Relaxed crystal structures

UNI (P4/nmm), relaxed in PBE:
{"group": "P4/nmm", "origin": 2, "cell": {"a": 3.906, "c": 10.42}, "sites": [["U", "2c", 0.25, 0.25, 0.1091], ["N", "2a", 0.75, 0.25, 0], ["I", "2c", 0.25, 0.25, 0.7002]]}

UNCl (P4/nmm), relaxed in PBE:
{"group": "P4/nmm", "origin": 2, "cell": {"a": 3.797, "c": 8.618}, "sites": [["U", "2c", 0.25, 0.25, 0.1373], ["N", "2a", 0.75, 0.25, 0], ["Cl", "2c", 0.25, 0.25, 0.6785]]}

BaUN2 (P63/mmc), relaxed in PBE:
{"group": "P6_3/mmc", "cell": {"a": 3.589, "c": 12.814}, "sites": [["U", "2a", 0, 0, 0], ["Ba", "2d", "1/3", "2/3", 0.75], ["N", "4f", "1/3", "2/3", 0.0832]]}

U2GeN2 (P-3m1), relaxed in PBE:
{"group": "P-3m1", "cell": {"a": 3.808, "c": 6.862}, "sites": [["U", "2d", "1/3", "2/3", 0.2933], ["N", "2d", "1/3", "2/3", 0.6245], ["Ge", "1a", 0, 0, 0]]}
